Relaxed structures from a DFT study of CrCp2 adsorbed on bare Cu(111)

They can include metastable forms and reference structures, such as a clean host or a free molecule. Learned potentials proposed many of the starting structures, and made any amorphous part.

A slab (C10CrCu64H10, net moment 2.5 μB), relaxed in r2SCAN+rVV10 with the first 32 atoms held:
85
Lattice="10.07 0 0 -5.035 8.7209 0 0 0 27" pbc="T T F"
Cu 0 1.454 5
Cu 2.518 1.454 5
Cu 5.035 1.454 5
Cu 7.553 1.454 5
Cu -1.259 3.634 5
Cu 1.259 3.634 5
Cu 3.776 3.634 5
Cu 6.294 3.634 5
Cu -2.518 5.814 5
Cu 0 5.814 5
Cu 2.518 5.814 5
Cu 5.035 5.814 5
Cu -3.776 7.994 5
Cu -1.259 7.994 5
Cu 1.259 7.994 5
Cu 3.776 7.994 5
Cu 1.259 0.727 7.056
Cu 3.776 0.727 7.056
Cu 6.294 0.727 7.056
Cu 8.811 0.727 7.056
Cu 0 2.907 7.056
Cu 2.518 2.907 7.056
Cu 5.035 2.907 7.056
Cu 7.553 2.907 7.056
Cu -1.259 5.087 7.056
Cu 1.259 5.087 7.056
Cu 3.776 5.087 7.056
Cu 6.294 5.087 7.056
Cu -2.518 7.267 7.056
Cu 0 7.267 7.056
Cu 2.518 7.267 7.056
Cu 5.035 7.267 7.056
Cu 2.481 0.021 9.102
Cu 4.998 0.022 9.101
Cu 7.517 0.02 9.099
Cu 10.034 0.02 9.1
Cu 1.224 2.2 9.097
Cu 3.74 2.2 9.101
Cu 6.256 2.201 9.099
Cu 8.775 2.201 9.097
Cu -0.035 4.383 9.094
Cu 2.482 4.382 9.097
Cu 4.998 4.383 9.098
Cu 7.515 4.383 9.097
Cu -1.296 6.564 9.098
Cu 1.222 6.563 9.097
Cu 3.742 6.563 9.099
Cu 6.257 6.563 9.101
Cu -0.043 1.479 11.13
Cu 2.472 1.481 11.138
Cu 4.989 1.48 11.139
Cu 7.506 1.48 11.129
Cu -1.301 3.663 11.123
Cu 1.212 3.658 11.125
Cu 3.732 3.66 11.132
Cu 6.248 3.661 11.129
Cu -2.563 5.842 11.132
Cu -0.048 5.84 11.126
Cu 2.475 5.842 11.125
Cu 4.991 5.84 11.138
Cu -3.821 8.021 11.14
Cu -1.304 8.02 11.139
Cu 1.214 8.021 11.133
Cu 3.732 8.022 11.137
H 8.818 2.015 13.719
H 2.108 4 13.7
H 7.463 4.313 13.736
H 0.751 6.299 13.72
C 8.546 2.575 14.605
C 7.827 3.794 14.614
C 1.754 4.511 14.587
C 1.035 5.73 14.598
Cr -0.238 4.15 15.487
C -1.176 2.253 15.944
C 1.88 4.056 15.926
C 0.707 6.042 15.944
C -2.348 4.24 15.959
H 2.371 3.147 16.239
H -0.615 1.386 16.258
H -2.833 5.146 16.287
H 0.152 6.907 16.274
C -1.688 3.284 16.792
C 1.233 5.005 16.777
H -1.599 3.328 17.867
H 1.16 4.953 17.852

A slab (C10CrCu64H10, net moment 2.5 μB), relaxed in r2SCAN+rVV10 with the first 32 atoms held:
85
Lattice="10.07 0 0 -5.035 8.7209 0 0 0 27" pbc="T T F"
Cu 0 1.454 5
Cu 2.518 1.454 5
Cu 5.035 1.454 5
Cu 7.553 1.454 5
Cu -1.259 3.634 5
Cu 1.259 3.634 5
Cu 3.776 3.634 5
Cu 6.294 3.634 5
Cu -2.518 5.814 5
Cu 0 5.814 5
Cu 2.518 5.814 5
Cu 5.035 5.814 5
Cu -3.776 7.994 5
Cu -1.259 7.994 5
Cu 1.259 7.994 5
Cu 3.776 7.994 5
Cu 1.259 0.727 7.056
Cu 3.776 0.727 7.056
Cu 6.294 0.727 7.056
Cu 8.811 0.727 7.056
Cu 0 2.907 7.056
Cu 2.518 2.907 7.056
Cu 5.035 2.907 7.056
Cu 7.553 2.907 7.056
Cu -1.259 5.087 7.056
Cu 1.259 5.087 7.056
Cu 3.776 5.087 7.056
Cu 6.294 5.087 7.056
Cu -2.518 7.267 7.056
Cu 0 7.267 7.056
Cu 2.518 7.267 7.056
Cu 5.035 7.267 7.056
Cu 2.481 0.019 9.099
Cu 4.999 0.021 9.102
Cu 7.516 0.02 9.101
Cu 10.033 0.02 9.1
Cu 1.222 2.201 9.097
Cu 3.741 2.201 9.099
Cu 6.257 2.2 9.1
Cu 8.774 2.2 9.095
Cu -0.037 4.384 9.094
Cu 2.482 4.383 9.097
Cu 4.999 4.384 9.099
Cu 7.515 4.382 9.097
Cu -1.295 6.563 9.098
Cu 1.223 6.564 9.099
Cu 3.74 6.563 9.102
Cu 6.255 6.562 9.099
Cu -0.047 1.48 11.13
Cu 2.473 1.479 11.127
Cu 4.99 1.481 11.139
Cu 7.507 1.479 11.133
Cu -1.301 3.658 11.123
Cu 1.211 3.663 11.122
Cu 3.731 3.661 11.132
Cu 6.247 3.66 11.13
Cu -2.564 5.842 11.126
Cu -0.045 5.841 11.131
Cu 2.472 5.841 11.135
Cu 4.989 5.84 11.139
Cu -3.822 8.021 11.137
Cu -1.304 8.02 11.138
Cu 1.213 8.02 11.14
Cu 3.731 8.022 11.14
H 1.114 1.548 13.741
H 7.595 3.083 13.724
H 2.147 4.009 13.704
H -1.438 5.541 13.724
C 1.318 2.155 14.614
C 1.866 3.46 14.594
C 7.882 3.642 14.606
C -1.639 4.946 14.607
Cr -0.158 3.555 15.491
C 7.829 3.18 15.949
C 1.927 3.938 15.93
C -1.345 5.306 15.948
C 1.034 1.811 15.963
H 2.292 4.906 16.237
H 0.594 0.884 16.299
H 7.463 2.218 16.271
H -0.903 6.238 16.269
C 1.412 2.917 16.787
C -1.72 4.213 16.79
H 1.33 2.968 17.862
H -1.631 4.175 17.864

A slab (C10CrCu64H10, net moment 2.5 μB), relaxed in r2SCAN+rVV10 with the first 32 atoms held:
85
Lattice="10.07 0 0 -5.035 8.7209 0 0 0 27" pbc="T T F"
Cu 0 1.454 5
Cu 2.518 1.454 5
Cu 5.035 1.454 5
Cu 7.553 1.454 5
Cu -1.259 3.634 5
Cu 1.259 3.634 5
Cu 3.776 3.634 5
Cu 6.294 3.634 5
Cu -2.518 5.814 5
Cu 0 5.814 5
Cu 2.518 5.814 5
Cu 5.035 5.814 5
Cu -3.776 7.994 5
Cu -1.259 7.994 5
Cu 1.259 7.994 5
Cu 3.776 7.994 5
Cu 1.259 0.727 7.056
Cu 3.776 0.727 7.056
Cu 6.294 0.727 7.056
Cu 8.811 0.727 7.056
Cu 0 2.907 7.056
Cu 2.518 2.907 7.056
Cu 5.035 2.907 7.056
Cu 7.553 2.907 7.056
Cu -1.259 5.087 7.056
Cu 1.259 5.087 7.056
Cu 3.776 5.087 7.056
Cu 6.294 5.087 7.056
Cu -2.518 7.267 7.056
Cu 0 7.267 7.056
Cu 2.518 7.267 7.056
Cu 5.035 7.267 7.056
Cu 2.478 0.022 9.098
Cu 4.999 0.022 9.096
Cu 7.518 0.022 9.098
Cu 10.033 0.021 9.102
Cu 1.221 2.199 9.098
Cu 3.739 2.201 9.1
Cu 6.258 2.202 9.101
Cu 8.775 2.202 9.101
Cu -0.039 4.381 9.097
Cu 2.482 4.381 9.096
Cu 5 4.382 9.101
Cu 7.515 4.381 9.101
Cu -1.297 6.561 9.097
Cu 1.22 6.561 9.095
Cu 3.741 6.563 9.098
Cu 6.258 6.562 9.101
Cu -0.046 1.48 11.138
Cu 2.471 1.48 11.137
Cu 4.989 1.48 11.133
Cu 7.507 1.48 11.136
Cu -1.305 3.661 11.137
Cu 1.212 3.658 11.119
Cu 3.73 3.66 11.133
Cu 6.248 3.66 11.14
Cu -2.563 5.84 11.136
Cu -0.046 5.84 11.133
Cu 2.471 5.843 11.123
Cu 4.989 5.841 11.136
Cu -3.822 8.02 11.138
Cu -1.307 8.021 11.12
Cu 1.215 8.019 11.123
Cu 3.73 8.021 11.139
H 0.782 3.991 13.743
H 3.064 5.377 13.706
H -1.237 7.298 13.733
H 1.029 8.711 13.715
C 1.307 4.36 14.616
C 2.515 5.096 14.596
C -0.676 7.597 14.611
C 0.525 8.344 14.601
Cr 0.929 6.356 15.494
C 2.845 5.447 15.932
C 0.98 8.475 15.94
C 0.877 4.246 15.965
C -0.98 7.259 15.957
H 3.706 6.022 16.238
H 6.914 0.262 16.254
H -0.02 3.748 16.301
H -1.831 6.682 16.286
C 1.831 4.919 16.789
C 0.046 7.804 16.79
H 1.795 5.006 17.864
H 0.101 7.729 17.865

A slab (C10CrCu64H10, net moment 2.5 μB), relaxed in r2SCAN+rVV10 with the first 32 atoms held:
85
Lattice="10.07 0 0 -5.035 8.7209 0 0 0 27" pbc="T T F"
Cu 0 1.454 5
Cu 2.518 1.454 5
Cu 5.035 1.454 5
Cu 7.553 1.454 5
Cu -1.259 3.634 5
Cu 1.259 3.634 5
Cu 3.776 3.634 5
Cu 6.294 3.634 5
Cu -2.518 5.814 5
Cu 0 5.814 5
Cu 2.518 5.814 5
Cu 5.035 5.814 5
Cu -3.776 7.994 5
Cu -1.259 7.994 5
Cu 1.259 7.994 5
Cu 3.776 7.994 5
Cu 1.259 0.727 7.056
Cu 3.776 0.727 7.056
Cu 6.294 0.727 7.056
Cu 8.811 0.727 7.056
Cu 0 2.907 7.056
Cu 2.518 2.907 7.056
Cu 5.035 2.907 7.056
Cu 7.553 2.907 7.056
Cu -1.259 5.087 7.056
Cu 1.259 5.087 7.056
Cu 3.776 5.087 7.056
Cu 6.294 5.087 7.056
Cu -2.518 7.267 7.056
Cu 0 7.267 7.056
Cu 2.518 7.267 7.056
Cu 5.035 7.267 7.056
Cu 2.479 0.02 9.098
Cu 4.997 0.023 9.099
Cu 7.517 0.023 9.099
Cu 10.034 0.02 9.098
Cu 1.222 2.201 9.097
Cu 3.741 2.201 9.099
Cu 6.257 2.202 9.102
Cu 8.773 2.201 9.099
Cu -0.038 4.381 9.094
Cu 2.483 4.381 9.095
Cu 5 4.382 9.101
Cu 7.514 4.382 9.1
Cu -1.298 6.562 9.098
Cu 1.222 6.563 9.097
Cu 3.741 6.562 9.099
Cu 6.257 6.562 9.102
Cu -0.046 1.479 11.127
Cu 2.472 1.479 11.128
Cu 4.988 1.481 11.139
Cu 7.507 1.481 11.138
Cu -1.306 3.661 11.13
Cu 1.213 3.664 11.124
Cu 3.731 3.66 11.133
Cu 6.248 3.661 11.14
Cu -2.564 5.841 11.138
Cu -0.048 5.838 11.124
Cu 2.473 5.838 11.125
Cu 4.988 5.84 11.139
Cu -3.822 8.021 11.138
Cu -1.306 8.021 11.132
Cu 1.213 8.023 11.126
Cu 3.73 8.02 11.134
H 2.395 2.744 13.716
H -0.273 2.769 13.722
H 2.458 6.644 13.718
H -0.213 6.68 13.7
C 0.355 2.812 14.603
C 1.77 2.799 14.6
C 0.409 6.624 14.586
C 1.823 6.605 14.595
Cr 1.085 4.713 15.48
C 2.22 2.929 15.941
C -0.087 2.951 15.945
C -0.048 6.503 15.925
C 2.258 6.472 15.941
H -1.08 6.477 16.24
H -1.115 3.005 16.268
H 3.25 2.962 16.261
H 3.285 6.418 16.27
C 1.069 3.023 16.784
C 1.098 6.41 16.774
H 1.089 6.318 17.849
H 1.071 3.122 17.858

The free adsorbate (C10CrH10, net moment 2 μB), relaxed in r2SCAN+rVV10:
21
C10CrH10
Cr 0 0 -0.026
C -1.179 -1.732 0.374
C -0.023 -1.674 1.225
C 1.136 -1.757 0.381
C 0.688 -1.868 -0.965
C -0.726 -1.853 -0.969
H -2.209 -1.701 0.694
H -0.026 -1.632 2.302
H 2.164 -1.748 0.706
H 1.318 -1.901 -1.84
H -1.352 -1.872 -1.848
C 0.017 1.681 1.216
C -1.138 1.761 0.365
C -0.682 1.865 -0.978
C 0.731 1.846 -0.975
C 1.177 1.731 0.371
H 0.014 1.644 2.293
H -2.168 1.756 0.685
H -1.309 1.894 -1.857
H 1.362 1.86 -1.851
H 2.205 1.701 0.696

A slab (C10CrCu64H10, net moment 2.4 μB), relaxed in rev-vdW-DF2 with the first 32 atoms held:
85
Lattice="10.204 0 0 -5.102 8.8369 0 0 0 27.3591" pbc="T T F"
Cu 0 1.473 5.066
Cu 2.551 1.473 5.066
Cu 5.102 1.473 5.066
Cu 7.653 1.473 5.066
Cu -1.276 3.682 5.066
Cu 1.276 3.682 5.066
Cu 3.826 3.682 5.066
Cu 6.378 3.682 5.066
Cu -2.551 5.891 5.066
Cu 0 5.891 5.066
Cu 2.551 5.891 5.066
Cu 5.102 5.891 5.066
Cu -3.826 8.1 5.066
Cu -1.276 8.1 5.066
Cu 1.276 8.1 5.066
Cu 3.826 8.1 5.066
Cu 1.276 0.737 7.15
Cu 3.826 0.737 7.15
Cu 6.378 0.737 7.15
Cu 8.928 0.737 7.15
Cu 0 2.946 7.15
Cu 2.551 2.946 7.15
Cu 5.102 2.946 7.15
Cu 7.653 2.946 7.15
Cu -1.276 5.155 7.15
Cu 1.276 5.155 7.15
Cu 3.826 5.155 7.15
Cu 6.378 5.155 7.15
Cu -2.551 7.364 7.15
Cu 0 7.364 7.15
Cu 2.552 7.364 7.15
Cu 5.102 7.364 7.15
Cu 2.516 0.018 9.217
Cu 5.068 0.021 9.217
Cu 7.621 0.02 9.218
Cu 10.171 0.018 9.217
Cu 1.242 2.228 9.214
Cu 3.794 2.228 9.218
Cu 6.344 2.229 9.221
Cu 8.893 2.228 9.216
Cu -0.035 4.437 9.211
Cu 2.52 4.437 9.213
Cu 5.07 4.438 9.22
Cu 7.617 4.438 9.218
Cu -1.311 6.648 9.216
Cu 1.243 6.648 9.214
Cu 3.795 6.648 9.217
Cu 6.343 6.647 9.22
Cu -0.041 1.495 11.274
Cu 2.511 1.495 11.276
Cu 5.061 1.496 11.287
Cu 7.613 1.496 11.286
Cu -1.316 3.706 11.277
Cu 1.236 3.709 11.269
Cu 3.786 3.705 11.283
Cu 6.337 3.706 11.288
Cu -2.591 5.914 11.286
Cu -0.042 5.912 11.268
Cu 2.512 5.913 11.271
Cu 5.061 5.914 11.288
Cu -3.866 8.124 11.287
Cu -1.316 8.123 11.281
Cu 1.235 8.125 11.276
Cu 3.786 8.123 11.284
H -0.406 6.666 13.948
H -0.483 2.793 13.961
H 2.2 2.75 13.964
H 2.278 6.626 13.976
C 0.148 2.826 14.85
C 0.216 6.613 14.842
C 1.568 2.803 14.851
C 1.636 6.592 14.857
Cr 0.888 4.709 15.749
C 2.016 2.92 16.2
C -0.3 2.957 16.197
C -0.247 6.497 16.186
C 2.068 6.463 16.21
H 3.053 2.938 16.526
H -1.336 3.009 16.52
H 3.101 6.412 16.545
H -1.288 6.477 16.499
C 0.858 3.013 17.043
C 0.901 6.405 17.042
H 0.858 3.097 18.127
H 0.888 6.323 18.126

A slab (C10CrCu64H10, net moment 2.4 μB), relaxed in vdW-DF2 with the first 32 atoms held:
85
Lattice="10.6168 0 0 -5.3084 9.1944 0 0 0 28.4661" pbc="T T F"
Cu 0 1.533 5.271
Cu 2.655 1.533 5.271
Cu 5.308 1.533 5.271
Cu 7.963 1.533 5.271
Cu -1.327 3.831 5.271
Cu 1.327 3.831 5.271
Cu 3.981 3.831 5.271
Cu 6.636 3.831 5.271
Cu -2.655 6.13 5.271
Cu 0 6.13 5.271
Cu 2.655 6.13 5.271
Cu 5.308 6.13 5.271
Cu -3.981 8.428 5.271
Cu -1.327 8.428 5.271
Cu 1.327 8.428 5.271
Cu 3.981 8.428 5.271
Cu 1.327 0.766 7.439
Cu 3.981 0.766 7.439
Cu 6.636 0.766 7.439
Cu 9.289 0.766 7.439
Cu 0 3.065 7.439
Cu 2.655 3.065 7.439
Cu 5.308 3.065 7.439
Cu 7.963 3.065 7.439
Cu -1.327 5.363 7.439
Cu 1.327 5.363 7.439
Cu 3.981 5.363 7.439
Cu 6.636 5.363 7.439
Cu -2.655 7.662 7.439
Cu 0 7.662 7.439
Cu 2.655 7.662 7.439
Cu 5.308 7.662 7.439
Cu 2.63 0.012 9.589
Cu 5.284 0.015 9.59
Cu 7.94 0.015 9.59
Cu 10.594 0.013 9.589
Cu 1.304 2.311 9.585
Cu 3.96 2.312 9.588
Cu 6.612 2.313 9.593
Cu 9.264 2.313 9.589
Cu -0.026 4.61 9.583
Cu 2.633 4.61 9.583
Cu 5.287 4.612 9.591
Cu 7.937 4.612 9.592
Cu -1.354 6.911 9.588
Cu 1.304 6.911 9.584
Cu 3.961 6.911 9.588
Cu 6.612 6.909 9.593
Cu -0.023 1.546 11.74
Cu 2.633 1.546 11.739
Cu -1.35 3.845 11.748
Cu 1.304 3.849 11.731
Cu 3.959 3.845 11.748
Cu -0.025 6.143 11.732
Cu 2.634 6.142 11.731
Cu 1.304 8.443 11.743
Cu 3.959 8.442 11.75
Cu 5.285 1.547 11.754
Cu 7.941 1.547 11.754
Cu 6.613 3.845 11.755
Cu -2.676 6.144 11.754
Cu 5.285 6.143 11.754
Cu -4.004 8.443 11.754
Cu -1.35 8.442 11.751
H 0.251 2.684 14.581
H 0.139 6.634 14.59
H 2.818 6.694 14.634
H 2.93 2.733 14.668
C 0.85 2.734 15.478
C 2.273 2.759 15.525
C 0.753 6.616 15.478
C 2.177 6.647 15.501
Cr 1.494 4.691 16.432
C 0.355 2.828 16.816
C 0.284 6.511 16.824
C 2.675 2.869 16.892
C 2.605 6.562 16.863
H -0.683 2.827 17.107
H -0.749 6.47 17.131
H 3.627 6.568 17.205
H 3.692 2.908 17.25
C 1.487 2.911 17.702
C 1.431 6.479 17.691
H 1.451 2.965 18.778
H 1.414 6.431 18.768

The free adsorbate (C10CrH10, net moment 2 μB), relaxed in rev-vdW-DF2:
21
C10CrH10
Cr 0.006 -0.028 -0.019
C 0.866 1.687 -0.909
C -0.569 1.82 -0.821
C -1.148 0.791 -1.642
C -0.086 0.044 -2.228
C 1.147 0.587 -1.782
H 1.602 2.326 -0.428
H -1.111 2.588 -0.277
H -2.21 0.609 -1.788
H -0.201 -0.833 -2.861
H 2.135 0.207 -2.03
C -0.648 -0.034 1.972
C 0.785 -0.206 1.94
C 1.058 -1.444 1.276
C -0.178 -2.032 0.9
C -1.234 -1.174 1.319
H -1.188 0.78 2.448
H 1.523 0.464 2.371
H 2.044 -1.849 1.06
H -0.296 -2.953 0.332
H -2.295 -1.349 1.166

The free adsorbate (C10CrH10, net moment 2 μB), relaxed in vdW-DF2:
21
C10CrH10
Cr 0.004 -0.018 -0.011
C 0.869 1.731 -0.972
C -0.568 1.866 -0.887
C -1.149 0.829 -1.702
C -0.085 0.074 -2.281
C 1.152 0.621 -1.837
H 1.599 2.37 -0.502
H -1.106 2.634 -0.355
H -2.202 0.654 -1.851
H -0.199 -0.795 -2.91
H 2.132 0.246 -2.086
C -0.651 -0.077 2.04
C 0.784 -0.248 2.005
C 1.06 -1.482 1.328
C -0.18 -2.07 0.948
C -1.238 -1.214 1.378
H -1.186 0.726 2.521
H 1.516 0.414 2.44
H 2.038 -1.884 1.118
H -0.297 -2.984 0.386
H -2.292 -1.391 1.233
